Relaxed structures from a DFT study of Sc in place of Ga paired with a vacancy of N at the 180° domain wall on (21-30) in wurtzite GaN

They can include metastable forms and reference structures, such as a clean host or a free molecule. Learned potentials proposed many of the starting structures, and made any amorphous part.

The defect with the wall at one place (Ga107N107Sc, charge +1), relaxed in r2SCAN+rVV10:
215
Lattice="10.3488 0 0 0 8.4054 0 -0.0001 2.9988 28.1843" pbc="T T T"
N 2.782 0.24 0.392
N 7.956 0.241 0.392
Ga 4.757 0.257 0.396
Ga 9.931 0.257 0.397
N 0.194 2.027 0.744
Ga 2.17 2.009 0.743
N 5.368 2.027 0.742
Ga 7.344 2.01 0.742
N 2.777 5.652 1.444
Ga 4.757 5.657 1.45
N 7.952 5.652 1.443
Ga 9.931 5.656 1.451
Ga 2.148 7.437 1.744
Ga 7.322 7.437 1.743
N 0.21 7.447 1.759
N 5.384 7.447 1.759
Ga 4.734 2.644 2.445
Ga 9.909 2.643 2.447
N 2.792 2.645 2.457
N 7.967 2.645 2.456
N 0.206 4.435 2.805
Ga 2.149 4.441 2.791
N 5.38 4.436 2.803
Ga 7.323 4.441 2.789
N 2.788 8.044 3.49
Ga 4.734 8.048 3.488
N 7.962 8.044 3.488
Ga 9.909 8.047 3.489
N 0.201 1.44 3.841
Ga 2.149 1.436 3.834
N 5.375 1.441 3.838
Ga 7.323 1.436 3.832
N 2.787 5.037 4.536
Ga 4.734 5.039 4.53
N 7.963 5.037 4.534
Ga 9.91 5.037 4.532
N 0.201 6.839 4.874
Ga 2.151 6.84 4.865
N 5.375 6.84 4.873
Ga 7.325 6.84 4.862
N 2.787 2.037 5.574
Ga 4.736 2.038 5.562
N 7.963 2.036 5.572
Ga 9.911 2.034 5.566
N 0.2 3.834 5.923
Ga 2.149 3.837 5.911
N 5.375 3.837 5.92
Ga 7.323 3.836 5.907
N 2.787 7.439 6.61
Ga 4.735 7.439 6.598
N 7.962 7.438 6.606
Ga 9.911 7.436 6.598
Ga 2.149 0.833 6.948
Ga 7.323 0.832 6.941
N 0.2 0.83 6.963
N 5.375 0.834 6.955
Ga 4.735 4.435 7.643
Ga 9.91 4.428 7.647
N 2.786 4.435 7.657
N 7.961 4.432 7.654
N 0.201 6.231 7.988
Ga 2.148 6.236 7.981
N 5.371 6.238 7.993
Ga 7.317 6.232 7.97
N 2.783 1.431 8.694
Ga 4.732 1.436 8.673
N 7.963 1.429 8.689
Ga 9.91 1.433 8.682
Ga 2.146 3.231 9.028
N 5.369 3.233 9.04
Ga 7.314 3.225 9.018
N 0.198 3.227 9.051
N 2.786 6.841 9.729
Ga 4.728 6.837 9.718
N 7.965 6.836 9.716
Ga 9.907 6.816 9.706
Ga 7.316 8.623 10.04
N 0.2 8.613 10.079
Ga 2.15 8.635 10.074
N 5.382 8.633 10.068
N 2.782 3.839 10.78
Ga 4.724 3.84 10.768
N 7.971 3.824 10.765
Ga 9.906 3.814 10.784
Ga 7.334 5.611 11.044
N 0.174 5.617 11.091
Ga 2.155 5.631 11.079
N 5.358 5.626 11.079
N 7.957 9.248 11.784
Ga 9.922 9.19 11.79
N 2.794 9.263 11.784
Ga 4.763 9.289 11.761
Ga 2.168 2.619 12.135
N 5.376 2.644 12.135
Ga 7.345 2.64 12.131
N 0.178 2.576 12.17
Ga 5.407 6.237 12.908
N 7.408 6.227 12.897
N 2.202 6.287 12.922
Ga 0.199 6.381 12.868
Ga 7.813 8.019 13.208
Ga 2.891 8.027 13.269
N 4.88 8.04 13.261
Ga 0.264 3.326 13.975
N 2.236 3.275 13.966
Ga 5.425 3.268 13.976
N 7.409 3.273 13.963
Ga 2.845 5.065 14.281
N 4.79 5.057 14.285
Ga 8.044 5.054 14.287
N 9.982 5.134 14.267
Sc 0.19 8.645 14.881
N 2.242 8.668 14.97
Ga 5.46 8.664 14.993
N 7.475 8.66 14.966
N 4.823 2.048 15.332
Ga 2.87 2.067 15.331
Ga 8.034 2.1 15.34
N 9.97 2.14 15.34
N 7.396 5.65 16.016
Ga 0.287 5.653 16.049
N 2.231 5.663 16.023
Ga 5.448 5.655 16.03
Ga 8.034 7.431 16.408
N 9.976 7.435 16.411
Ga 2.872 7.461 16.38
N 4.83 7.463 16.367
Ga 0.286 2.668 17.096
N 2.232 2.655 17.063
Ga 5.45 2.656 17.084
N 7.396 2.651 17.071
Ga 2.866 4.459 17.42
N 4.814 4.458 17.407
Ga 8.037 4.455 17.423
N 9.988 4.461 17.42
Ga 0.283 8.057 18.137
N 2.231 8.058 18.103
Ga 5.449 8.059 18.122
N 7.397 8.06 18.108
Ga 2.865 9.861 18.463
N 4.813 9.858 18.453
Ga 8.041 9.859 18.465
N 9.99 9.859 18.453
N 2.226 5.056 19.144
N 7.401 5.056 19.144
Ga 0.278 5.061 19.164
Ga 5.452 5.056 19.154
Ga 2.865 6.855 19.503
N 4.813 6.855 19.492
Ga 8.039 6.855 19.507
N 9.988 6.858 19.506
Ga 0.277 10.459 20.201
N 2.225 10.457 20.187
Ga 5.451 10.457 20.198
N 7.401 10.457 20.187
Ga 2.864 3.853 20.539
N 4.813 3.853 20.528
Ga 8.038 3.853 20.54
N 9.987 3.854 20.532
Ga 0.278 7.456 21.245
N 2.226 7.455 21.226
Ga 5.45 7.455 21.236
N 7.399 7.455 21.227
Ga 2.864 9.255 21.581
N 4.813 9.255 21.573
Ga 8.038 9.255 21.582
N 9.987 9.257 21.576
Ga 0.276 4.451 22.275
N 2.225 4.451 22.264
Ga 5.45 4.45 22.271
N 7.399 4.451 22.264
Ga 2.864 6.251 22.619
N 4.812 6.251 22.611
Ga 8.038 6.251 22.619
N 9.986 6.25 22.616
Ga 0.275 9.854 23.318
N 2.225 9.853 23.309
Ga 5.449 9.853 23.316
N 7.399 9.853 23.309
N 4.813 3.25 23.649
Ga 2.866 3.249 23.652
Ga 8.04 3.249 23.652
N 9.987 3.25 23.651
N 2.226 6.847 24.346
N 7.4 6.847 24.346
Ga 5.452 6.851 24.348
Ga 0.278 6.851 24.352
Ga 2.867 8.645 24.692
N 4.813 8.648 24.694
Ga 8.041 8.645 24.692
N 9.988 8.649 24.695
Ga 0.278 3.847 25.393
Ga 5.452 3.847 25.391
N 2.221 3.852 25.38
N 7.395 3.852 25.38
Ga 2.868 5.644 25.737
N 4.809 5.643 25.728
Ga 8.042 5.644 25.737
N 9.983 5.642 25.73
N 2.218 9.246 26.425
N 7.392 9.246 26.425
Ga 0.279 9.255 26.438
Ga 5.454 9.255 26.437
Ga 2.845 11.036 26.732
N 4.825 11.041 26.74
Ga 8.02 11.036 26.732
N 9.999 11.041 26.741
Ga 0.258 6.278 27.442
N 2.234 6.26 27.443
Ga 5.432 6.278 27.44
N 7.408 6.26 27.442
Ga 2.845 8.03 27.785
N 4.82 8.047 27.792
Ga 8.02 8.031 27.785
N 9.995 8.047 27.793

The defect with the wall at one place (Ga107N107Sc, charge +1), relaxed in r2SCAN+rVV10:
215
Lattice="10.3488 0 0 0 8.4054 0 -0.0001 2.9988 28.1843" pbc="T T T"
N 2.783 0.242 0.391
N 7.958 0.243 0.393
Ga 4.758 0.257 0.396
Ga 9.932 0.258 0.398
N 0.196 2.027 0.744
Ga 2.172 2.011 0.742
N 5.37 2.028 0.742
Ga 7.346 2.011 0.743
N 2.78 5.654 1.442
Ga 4.76 5.658 1.449
N 7.955 5.654 1.444
Ga 9.934 5.658 1.45
Ga 2.152 7.439 1.744
Ga 7.326 7.439 1.745
N 0.213 7.448 1.759
N 5.387 7.448 1.759
Ga 4.738 2.645 2.445
Ga 9.913 2.645 2.446
N 2.797 2.647 2.456
N 7.971 2.647 2.456
N 0.211 4.437 2.804
Ga 2.154 4.443 2.789
N 5.385 4.438 2.803
Ga 7.328 4.443 2.79
N 2.794 8.046 3.489
Ga 4.741 8.05 3.489
N 7.968 8.047 3.489
Ga 9.915 8.049 3.489
N 0.208 1.441 3.839
Ga 2.156 1.438 3.833
N 5.382 1.442 3.839
Ga 7.33 1.438 3.833
N 2.796 5.04 4.533
Ga 4.743 5.042 4.529
N 7.97 5.04 4.533
Ga 9.917 5.04 4.53
N 0.21 6.842 4.874
Ga 2.16 6.842 4.864
N 5.384 6.843 4.875
Ga 7.334 6.843 4.864
N 2.798 2.039 5.572
Ga 4.746 2.039 5.564
N 7.972 2.039 5.572
Ga 9.92 2.038 5.564
N 0.211 3.836 5.919
Ga 2.159 3.838 5.907
N 5.385 3.839 5.918
Ga 7.333 3.839 5.908
N 2.799 7.441 6.608
Ga 4.748 7.442 6.6
N 7.973 7.442 6.608
Ga 9.921 7.441 6.597
Ga 2.161 0.836 6.944
Ga 7.334 0.837 6.946
N 0.212 0.835 6.962
N 5.386 0.837 6.959
Ga 4.748 4.438 7.641
Ga 9.922 4.433 7.642
N 2.799 4.435 7.651
N 7.974 4.438 7.652
N 0.215 6.233 7.987
Ga 2.164 6.236 7.978
N 5.386 6.239 7.995
Ga 7.334 6.238 7.978
N 2.801 1.435 8.691
Ga 4.752 1.438 8.682
N 7.974 1.438 8.693
Ga 9.921 1.439 8.68
N 0.211 3.236 9.047
Ga 2.16 3.236 9.022
N 5.386 3.24 9.039
Ga 7.332 3.24 9.023
N 2.803 6.833 9.725
Ga 4.752 6.839 9.716
N 7.976 6.839 9.721
Ga 9.921 6.823 9.699
Ga 2.165 8.627 10.046
N 0.217 8.621 10.071
N 5.387 8.639 10.082
Ga 7.334 8.635 10.053
N 2.802 3.837 10.768
Ga 4.749 3.837 10.766
N 7.979 3.846 10.768
Ga 9.916 3.821 10.777
N 0.217 5.63 11.112
Ga 2.159 5.63 11.095
N 5.394 5.636 11.117
Ga 7.34 5.642 11.101
N 2.797 9.24 11.8
N 7.99 9.244 11.809
Ga 9.93 9.19 11.793
Ga 4.756 9.256 11.806
Ga 2.175 2.63 12.117
N 5.375 2.629 12.13
Ga 7.358 2.638 12.12
N 0.191 2.584 12.154
N 2.778 6.251 12.819
Ga 4.779 6.263 12.822
N 7.983 6.293 12.806
Ga 9.97 6.392 12.776
Ga 7.324 8.039 13.148
Ga 2.284 8.024 13.161
N 5.362 8.049 13.189
Ga 0.266 3.324 13.967
N 2.233 3.254 13.954
Ga 5.428 3.264 13.966
N 7.407 3.282 13.953
Ga 2.847 5.016 14.326
N 4.815 5.033 14.312
Ga 8.041 5.053 14.302
N 10.023 5.123 14.288
Sc 0.016 8.635 14.906
N 2.125 8.645 14.949
Ga 5.461 8.668 15.03
N 7.511 8.667 14.992
Ga 2.837 2.032 15.309
N 4.794 2.037 15.322
Ga 8.016 2.109 15.341
N 9.954 2.163 15.345
N 2.217 5.653 16.026
Ga 5.442 5.654 16.025
N 7.386 5.654 16.015
Ga 0.278 5.644 16.057
Ga 8.012 7.432 16.42
Ga 2.834 7.455 16.355
N 4.794 7.459 16.359
N 9.954 7.411 16.45
N 2.221 2.642 17.048
Ga 0.274 2.667 17.098
Ga 5.428 2.655 17.079
N 7.375 2.657 17.072
Ga 2.858 4.446 17.422
N 4.802 4.458 17.408
Ga 8.026 4.454 17.427
N 9.976 4.455 17.431
N 2.217 8.053 18.09
Ga 5.426 8.056 18.122
N 7.373 8.058 18.119
Ga 0.27 8.054 18.151
Ga 2.85 9.855 18.458
N 4.796 9.857 18.451
Ga 8.022 9.858 18.463
N 9.973 9.857 18.455
N 2.213 5.049 19.141
N 7.388 5.057 19.146
Ga 0.264 5.059 19.169
Ga 5.44 5.053 19.155
Ga 2.852 6.85 19.496
N 4.798 6.852 19.491
Ga 8.026 6.856 19.512
N 9.975 6.855 19.518
Ga 0.263 10.457 20.202
N 2.212 10.454 20.182
Ga 5.44 10.456 20.196
N 7.388 10.456 20.188
Ga 2.853 3.849 20.538
N 4.801 3.851 20.529
Ga 8.027 3.852 20.541
N 9.975 3.851 20.537
N 2.216 7.452 21.222
Ga 5.439 7.453 21.235
N 7.387 7.454 21.232
Ga 0.267 7.455 21.251
Ga 2.854 9.253 21.578
N 4.802 9.254 21.572
Ga 8.027 9.255 21.583
N 9.976 9.256 21.578
Ga 0.267 4.449 22.277
N 2.216 4.449 22.263
Ga 5.441 4.449 22.271
N 7.39 4.451 22.266
Ga 2.856 6.25 22.616
N 4.804 6.249 22.611
N 9.978 6.248 22.621
Ga 8.029 6.25 22.622
Ga 0.268 9.854 23.319
N 2.218 9.852 23.307
Ga 5.442 9.852 23.314
N 7.391 9.853 23.31
N 4.806 3.249 23.65
Ga 2.859 3.248 23.651
Ga 8.033 3.248 23.653
N 9.98 3.249 23.654
N 2.22 6.846 24.345
N 7.394 6.847 24.348
Ga 5.446 6.85 24.348
Ga 0.272 6.85 24.354
Ga 2.862 8.645 24.69
N 4.808 8.648 24.693
Ga 8.036 8.645 24.693
N 9.983 8.648 24.697
Ga 0.274 3.847 25.394
Ga 5.448 3.846 25.391
N 2.217 3.852 25.38
N 7.391 3.852 25.382
Ga 2.864 5.644 25.736
N 4.805 5.642 25.728
Ga 8.038 5.644 25.738
N 9.98 5.642 25.732
N 2.216 9.246 26.424
N 7.39 9.247 26.426
Ga 0.277 9.255 26.438
Ga 5.451 9.255 26.436
Ga 2.843 11.037 26.732
N 4.822 11.04 26.74
Ga 8.017 11.037 26.733
N 9.997 11.04 26.742
Ga 0.257 6.278 27.442
N 2.233 6.261 27.442
Ga 5.431 6.278 27.44
N 7.407 6.262 27.443
Ga 2.845 8.032 27.784
N 4.82 8.047 27.791
Ga 8.019 8.032 27.785
N 9.994 8.047 27.793

The defect with the wall at one place (Ga107N107Sc, charge +1), relaxed in r2SCAN+rVV10:
215
Lattice="10.3488 0 0 0 8.4054 0 -0.0001 2.9988 28.1843" pbc="T T T"
N 2.786 0.242 0.394
N 7.961 0.243 0.395
Ga 4.761 0.258 0.398
Ga 9.935 0.258 0.4
N 0.199 2.028 0.746
Ga 2.175 2.011 0.744
N 5.373 2.028 0.743
Ga 7.348 2.012 0.744
N 2.783 5.654 1.444
N 7.958 5.655 1.446
Ga 4.763 5.658 1.451
Ga 9.937 5.658 1.453
Ga 2.155 7.44 1.746
Ga 7.329 7.44 1.747
N 0.216 7.448 1.761
N 5.39 7.448 1.76
Ga 4.741 2.646 2.446
Ga 9.916 2.646 2.448
N 2.8 2.647 2.457
N 7.974 2.648 2.458
N 0.214 4.438 2.806
Ga 2.157 4.443 2.791
N 5.388 4.438 2.804
Ga 7.331 4.444 2.792
N 2.797 8.047 3.49
N 7.971 8.048 3.491
Ga 4.744 8.051 3.491
Ga 9.918 8.05 3.491
N 0.211 1.442 3.841
Ga 2.159 1.439 3.834
N 5.385 1.444 3.839
Ga 7.333 1.44 3.834
N 2.799 5.041 4.535
Ga 4.746 5.043 4.531
N 7.973 5.041 4.535
Ga 9.92 5.041 4.532
N 0.213 6.843 4.875
Ga 2.162 6.843 4.866
N 5.387 6.843 4.876
Ga 7.337 6.843 4.867
N 2.8 2.04 5.572
Ga 4.749 2.041 5.564
N 7.975 2.041 5.573
Ga 9.923 2.039 5.566
N 0.214 3.838 5.922
Ga 2.162 3.84 5.91
N 5.388 3.841 5.92
Ga 7.336 3.841 5.91
N 2.802 7.443 6.609
Ga 4.751 7.443 6.601
N 7.976 7.443 6.61
Ga 9.924 7.442 6.599
Ga 2.164 0.837 6.944
Ga 7.337 0.838 6.945
N 0.214 0.836 6.963
N 5.389 0.838 6.957
Ga 4.751 4.44 7.643
Ga 9.924 4.435 7.644
N 2.802 4.437 7.654
N 7.977 4.439 7.654
N 0.218 6.236 7.99
Ga 2.167 6.238 7.98
N 5.389 6.242 7.997
Ga 7.337 6.24 7.981
N 2.804 1.437 8.689
Ga 4.753 1.439 8.678
N 7.978 1.439 8.69
Ga 9.923 1.438 8.682
N 0.215 3.234 9.047
Ga 2.165 3.236 9.027
N 5.388 3.239 9.04
Ga 7.336 3.239 9.027
N 2.806 6.839 9.728
Ga 4.757 6.841 9.72
N 7.979 6.841 9.727
Ga 9.926 6.827 9.704
Ga 2.166 8.636 10.047
N 0.219 8.628 10.077
N 5.393 8.644 10.077
Ga 7.342 8.641 10.055
N 2.797 3.833 10.773
Ga 4.75 3.841 10.761
N 7.977 3.838 10.771
Ga 9.918 3.818 10.769
N 0.216 5.632 11.113
Ga 2.163 5.631 11.088
N 5.392 5.641 11.118
Ga 7.341 5.638 11.097
N 7.989 9.249 11.807
Ga 9.939 9.168 11.814
N 2.803 9.256 11.793
Ga 4.766 9.256 11.796
N 0.208 2.592 12.187
Ga 2.153 2.645 12.161
N 5.391 2.639 12.159
Ga 7.335 2.647 12.155
N 2.807 6.236 12.838
N 7.991 6.266 12.841
Ga 9.94 6.346 12.798
Ga 4.763 6.238 12.85
Ga 7.325 8.039 13.136
Ga 2.331 8.035 13.152
N 5.355 8.043 13.179
N 2.776 3.267 13.867
Ga 4.759 3.274 13.87
N 7.951 3.289 13.857
Ga 9.917 3.352 13.859
Ga 2.171 5.04 14.219
N 5.371 5.048 14.218
N 0.195 5.14 14.195
Ga 7.349 5.059 14.215
Sc 0.032 8.641 14.892
N 2.135 8.632 14.94
Ga 5.463 8.669 15.019
N 7.504 8.658 14.983
Ga 2.812 2.008 15.346
N 4.807 2.015 15.352
Ga 8.002 2.078 15.371
N 9.989 2.14 15.37
Ga 0.258 5.655 16.095
N 2.234 5.653 16.052
Ga 5.418 5.661 16.069
N 7.397 5.658 16.057
Ga 2.84 7.445 16.355
Ga 8.017 7.428 16.415
N 9.955 7.42 16.445
N 4.793 7.464 16.358
N 2.218 2.643 17.059
Ga 0.277 2.666 17.1
Ga 5.432 2.65 17.074
N 7.375 2.66 17.076
Ga 2.86 4.444 17.419
N 4.798 4.446 17.415
N 9.974 4.45 17.438
Ga 8.03 4.455 17.428
N 2.22 8.054 18.089
Ga 5.431 8.06 18.123
N 7.377 8.06 18.117
Ga 0.273 8.058 18.151
Ga 2.856 9.851 18.466
N 4.801 9.858 18.457
Ga 8.026 9.856 18.47
N 9.976 9.858 18.462
N 2.216 5.047 19.144
Ga 0.269 5.059 19.176
Ga 5.444 5.05 19.162
N 7.391 5.054 19.152
Ga 2.854 6.849 19.495
N 4.801 6.851 19.49
Ga 8.028 6.855 19.511
N 9.978 6.856 19.517
Ga 0.267 10.457 20.206
N 2.216 10.453 20.186
Ga 5.443 10.455 20.2
N 7.391 10.457 20.191
Ga 2.856 3.849 20.542
N 4.804 3.85 20.533
Ga 8.03 3.852 20.546
N 9.978 3.851 20.541
N 2.219 7.451 21.222
Ga 5.442 7.452 21.236
N 7.39 7.454 21.233
Ga 0.27 7.454 21.252
Ga 2.857 9.252 21.581
N 4.805 9.253 21.575
Ga 8.031 9.254 21.586
N 9.98 9.255 21.582
Ga 0.271 4.449 22.281
N 2.219 4.449 22.266
Ga 5.445 4.449 22.275
N 7.393 4.45 22.27
Ga 2.859 6.249 22.618
N 4.807 6.249 22.612
N 9.981 6.249 22.622
Ga 8.032 6.25 22.623
Ga 0.271 9.853 23.322
N 2.221 9.851 23.309
Ga 5.445 9.851 23.317
N 7.395 9.852 23.313
Ga 2.862 3.247 23.654
N 4.809 3.248 23.652
Ga 8.036 3.248 23.656
N 9.983 3.249 23.657
N 2.223 6.846 24.346
N 7.396 6.847 24.35
Ga 5.449 6.85 24.35
Ga 0.275 6.85 24.356
Ga 2.865 8.644 24.693
N 4.811 8.648 24.696
Ga 8.039 8.645 24.695
N 9.986 8.648 24.699
Ga 0.277 3.847 25.397
Ga 5.451 3.846 25.394
N 2.22 3.851 25.383
N 7.394 3.852 25.385
Ga 2.867 5.644 25.738
N 4.808 5.642 25.73
Ga 8.041 5.644 25.74
N 9.983 5.642 25.734
N 2.218 9.246 26.426
N 7.393 9.247 26.428
Ga 0.28 9.255 26.441
Ga 5.454 9.255 26.438
Ga 2.846 11.036 26.734
N 4.825 11.04 26.742
Ga 8.021 11.037 26.735
N 10 11.04 26.745
Ga 0.26 6.278 27.444
N 2.236 6.261 27.443
Ga 5.434 6.278 27.441
N 7.41 6.262 27.445
Ga 2.848 8.032 27.786
N 4.823 8.047 27.793
Ga 8.022 8.032 27.788
N 9.997 8.047 27.795

The defect with the wall at one place (Ga107N107Sc, charge +1), relaxed in r2SCAN+rVV10:
215
Lattice="10.3488 0 0 0 8.4054 0 -0.0001 2.9988 28.1843" pbc="T T T"
N 2.787 0.243 0.393
N 7.96 0.243 0.393
Ga 4.762 0.259 0.397
Ga 9.935 0.259 0.399
N 0.199 2.028 0.745
Ga 2.175 2.011 0.743
N 5.373 2.029 0.743
Ga 7.348 2.012 0.743
N 2.782 5.655 1.444
N 7.956 5.655 1.444
Ga 4.762 5.66 1.45
Ga 9.935 5.659 1.452
Ga 2.153 7.44 1.744
Ga 7.327 7.441 1.745
N 0.214 7.449 1.76
N 5.389 7.45 1.76
Ga 4.739 2.647 2.445
Ga 9.913 2.647 2.446
N 2.798 2.649 2.456
N 7.972 2.649 2.457
N 0.211 4.439 2.805
Ga 2.154 4.444 2.79
N 5.386 4.439 2.804
Ga 7.328 4.445 2.791
N 2.794 8.049 3.488
N 7.968 8.049 3.49
Ga 4.74 8.052 3.489
Ga 9.914 8.052 3.489
N 0.207 1.444 3.839
Ga 2.155 1.44 3.831
N 5.381 1.445 3.838
Ga 7.329 1.441 3.833
N 2.794 5.043 4.533
Ga 4.741 5.044 4.529
N 7.968 5.043 4.535
Ga 9.915 5.043 4.53
N 0.207 6.844 4.873
Ga 2.157 6.845 4.863
N 5.382 6.845 4.874
Ga 7.331 6.845 4.865
N 2.795 2.043 5.569
Ga 4.743 2.043 5.562
N 7.969 2.042 5.573
Ga 9.916 2.042 5.561
N 0.207 3.84 5.92
Ga 2.156 3.842 5.907
N 5.381 3.842 5.919
Ga 7.33 3.842 5.909
N 2.795 7.445 6.606
Ga 4.743 7.445 6.598
N 7.968 7.445 6.609
Ga 9.916 7.444 6.595
Ga 2.157 0.839 6.939
Ga 7.329 0.84 6.945
N 0.207 0.838 6.957
N 5.381 0.84 6.957
Ga 4.742 4.442 7.641
Ga 9.916 4.439 7.641
N 2.793 4.44 7.651
N 7.968 4.441 7.654
N 0.209 6.239 7.987
Ga 2.157 6.24 7.975
N 5.38 6.244 7.994
Ga 7.327 6.242 7.979
N 2.795 1.44 8.682
Ga 4.745 1.442 8.677
N 7.966 1.441 8.693
Ga 9.911 1.443 8.67
N 0.205 3.238 9.044
Ga 2.156 3.237 9.023
N 5.379 3.242 9.039
Ga 7.326 3.242 9.028
N 2.794 6.841 9.721
Ga 4.745 6.843 9.716
N 7.967 6.844 9.724
Ga 9.911 6.833 9.699
Ga 2.158 8.64 10.041
N 0.208 8.633 10.066
N 5.379 8.645 10.079
Ga 7.327 8.641 10.062
N 2.79 3.832 10.771
Ga 4.744 3.84 10.764
N 7.965 3.843 10.776
Ga 9.907 3.825 10.765
N 0.207 5.637 11.102
Ga 2.157 5.631 11.081
N 5.379 5.647 11.116
Ga 7.327 5.648 11.099
N 2.776 9.246 11.792
N 7.972 9.24 11.816
Ga 9.917 9.222 11.771
Ga 4.74 9.253 11.796
N 0.196 2.614 12.187
Ga 2.149 2.643 12.153
N 5.374 2.64 12.161
Ga 7.323 2.646 12.154
N 2.785 6.242 12.827
Ga 4.741 6.243 12.844
N 7.982 6.277 12.84
Ga 9.929 6.287 12.799
Ga 2.152 8.021 13.125
N 5.35 8.049 13.2
Ga 7.298 8.054 13.205
N 2.795 3.253 13.884
Ga 4.741 3.259 13.9
N 7.956 3.259 13.89
Ga 9.887 3.304 13.905
Ga 2.168 5.043 14.204
N 5.365 5.049 14.206
N 0.183 5.109 14.195
Ga 7.347 5.054 14.205
N 2.614 8.639 14.893
Sc 10.081 8.646 14.87
Ga 4.714 8.681 14.905
N 7.981 8.669 14.89
N 5.34 2.036 15.258
Ga 7.343 2.028 15.257
Ga 2.165 2.08 15.271
N 0.184 2.153 15.287
N 2.229 5.628 16.047
N 7.409 5.669 16.04
Ga 0.263 5.641 16.09
Ga 5.428 5.679 16.052
Ga 2.811 7.401 16.423
N 4.777 7.45 16.381
Ga 8.043 7.433 16.402
N 10.018 7.41 16.466
N 2.251 2.65 17.11
Ga 5.429 2.663 17.112
N 7.407 2.659 17.084
Ga 0.269 2.68 17.153
Ga 2.877 4.439 17.425
Ga 8.031 4.449 17.41
N 4.812 4.46 17.407
N 9.971 4.453 17.441
N 2.221 8.053 18.125
Ga 5.45 8.06 18.102
N 7.395 8.06 18.096
Ga 0.283 8.053 18.17
Ga 2.873 9.847 18.473
N 4.812 9.85 18.458
N 9.982 9.849 18.471
Ga 8.036 9.859 18.456
N 2.227 5.051 19.148
N 7.401 5.053 19.142
Ga 0.278 5.062 19.18
Ga 5.457 5.057 19.16
Ga 2.871 6.846 19.516
N 4.817 6.857 19.487
Ga 8.035 6.853 19.503
N 9.982 6.852 19.529
Ga 0.279 10.455 20.216
N 2.226 10.451 20.194
Ga 5.456 10.454 20.203
N 7.402 10.453 20.187
Ga 2.864 3.848 20.543
N 9.987 3.849 20.541
N 4.813 3.85 20.528
Ga 8.038 3.851 20.538
N 2.228 7.451 21.234
Ga 5.452 7.454 21.234
N 7.399 7.454 21.227
Ga 0.278 7.452 21.259
Ga 2.865 9.252 21.588
N 4.814 9.253 21.576
Ga 8.039 9.253 21.583
N 9.987 9.253 21.586
Ga 0.278 4.449 22.282
N 2.227 4.448 22.268
Ga 5.452 4.449 22.272
N 7.401 4.449 22.264
Ga 2.867 6.247 22.624
N 4.815 6.249 22.611
Ga 8.039 6.249 22.619
N 9.987 6.246 22.626
Ga 0.277 9.852 23.326
N 2.227 9.851 23.314
Ga 5.452 9.851 23.318
N 7.401 9.852 23.311
Ga 2.868 3.247 23.655
N 4.815 3.249 23.651
Ga 8.042 3.248 23.653
N 9.989 3.248 23.658
N 7.402 6.846 24.347
Ga 5.454 6.85 24.349
Ga 0.28 6.849 24.358
N 2.228 6.846 24.35
Ga 2.87 8.644 24.696
N 4.816 8.647 24.696
Ga 8.043 8.644 24.694
N 9.99 8.647 24.701
Ga 0.281 3.847 25.397
Ga 5.455 3.847 25.392
N 2.224 3.852 25.383
N 7.398 3.852 25.382
Ga 2.871 5.643 25.74
N 4.812 5.643 25.729
Ga 8.044 5.644 25.738
N 9.986 5.642 25.735
N 2.221 9.247 26.427
N 7.396 9.247 26.426
Ga 0.283 9.256 26.442
Ga 5.457 9.256 26.438
Ga 2.849 11.036 26.733
N 4.828 11.041 26.742
Ga 8.023 11.037 26.733
N 10.002 11.041 26.745
Ga 0.262 6.279 27.444
N 2.237 6.261 27.444
Ga 5.436 6.279 27.44
N 7.412 6.262 27.443
Ga 2.849 8.032 27.787
N 4.824 8.048 27.793
Ga 8.024 8.032 27.786
N 9.998 8.048 27.796
